Relaxed crystal structures

PtTa2Se6 (C2/m), relaxed in r2SCAN+D4:
{"group": "C2/m", "cell": {"a": 12.761, "b": 3.396, "c": 10.553, "beta": 117.11}, "sites": [["Pt", "2a", 0, 0, 0], ["Ta", "4i", 0.3204, 0, 0.7096], ["Se", "4i", 0.0087, 0, 0.2376], ["Se", "4i", 0.2157, 0, 0.1271], ["Se", "4i", 0.3382, 0, 0.4598]]}

TaSeS (P3m1), relaxed in r2SCAN+D4:
{"group": "P3m1", "cell": {"a": 3.43, "c": 6.202}, "sites": [["Ta", "1a", 0, 0, 0], ["S", "1b", "1/3", "2/3", 0.2379], ["Se", "1c", "2/3", "1/3", 0.7305]]}

TaNbSe (P4/nmm), relaxed in r2SCAN+D4:
{"group": "P4/nmm", "origin": 2, "cell": {"a": 3.38, "c": 9.993}, "sites": [["Ta", "2c", 0.25, 0.25, 0.0769], ["Nb", "2c", 0.75, 0.75, 0.2429], ["Se", "2c", 0.25, 0.25, 0.3599]]}

TaSeS (P63mc), relaxed in r2SCAN+D4:
{"group": "P6_3mc", "cell": {"a": 3.397, "c": 12.717}, "sites": [["Ta", "2a", 0, 0, 0.25], ["S", "2b", "1/3", "2/3", 0.3681], ["Se", "2b", "1/3", "2/3", 0.1157]]}

BiTa2Se4 (R-3m), relaxed in r2SCAN+D4:
{"group": "R-3m", "cell": {"a": 3.469, "c": 46.588}, "sites": [["Bi", "3a", 0, 0, 0], ["Ta", "6c", 0, 0, 0.4318], ["Se", "6c", 0, 0, 0.0631], ["Se", "6c", 0, 0, 0.1337]]}

TaMoSe (P4/nmm), relaxed in r2SCAN+D4:
{"group": "P4/nmm", "origin": 2, "cell": {"a": 3.316, "c": 10.094}, "sites": [["Mo", "2c", 0.25, 0.25, 0.0734], ["Ta", "2c", 0.75, 0.75, 0.2251], ["Se", "2c", 0.25, 0.25, 0.3507]]}

TaMoSe (P4/nmm), no spin, relaxed in r2SCAN+D4:
{"group": "P4/nmm", "origin": 2, "cell": {"a": 3.26, "c": 10.448}, "sites": [["Ta", "2c", 0.25, 0.25, 0.0792], ["Mo", "2c", 0.75, 0.75, 0.2309], ["Se", "2c", 0.25, 0.25, 0.3531]]}

Hg (R-3m), no spin, relaxed in r2SCAN+D4:
{"group": "R-3m", "cell": {"a": 3.74, "c": 6.364}, "sites": [["Hg", "3a", 0, 0, 0]]}

Ta2BSe2 (P-3m1), relaxed in r2SCAN+D4:
{"group": "P-3m1", "cell": {"a": 3.373, "c": 9.18}, "sites": [["B", "1a", 0, 0, 0], ["Ta", "2d", "1/3", "2/3", 0.1335], ["Se", "2d", "2/3", "1/3", 0.3213]]}

TiTaSe4 (P2/m), relaxed in r2SCAN+D4:
{"group": "P2/m", "cell": {"a": 6.111, "b": 3.519, "c": 6.264, "beta": 90.08}, "sites": [["Ta", "1a", 0, 0, 0], ["Ti", "1e", 0.5, 0.5, 0], ["Se", "2m", 0.3356, 0, 0.2489], ["Se", "2n", 0.8308, 0.5, 0.2539]]}

Ta2BSe2 (R-3m), relaxed in r2SCAN+D4:
{"group": "R-3m", "cell": {"a": 3.375, "c": 27.328}, "sites": [["B", "3a", 0, 0, 0], ["Ta", "6c", 0, 0, 0.3782], ["Se", "6c", 0, 0, 0.2255]]}

Ta2BSe2 (R-3m), relaxed in r2SCAN+D4:
{"group": "R-3m", "cell": {"a": 3.402, "c": 26.245}, "sites": [["B", "3a", 0, 0, 0], ["Ta", "6c", 0, 0, 0.3787], ["Se", "6c", 0, 0, 0.1111]]}

Ta2BSe2 (P63/mmc), relaxed in r2SCAN+D4:
{"group": "P6_3/mmc", "cell": {"a": 3.385, "c": 18.872}, "sites": [["B", "2b", 0, 0, 0.25], ["Ta", "4f", "1/3", "2/3", 0.1774], ["Se", "4f", "1/3", "2/3", 0.5875]]}
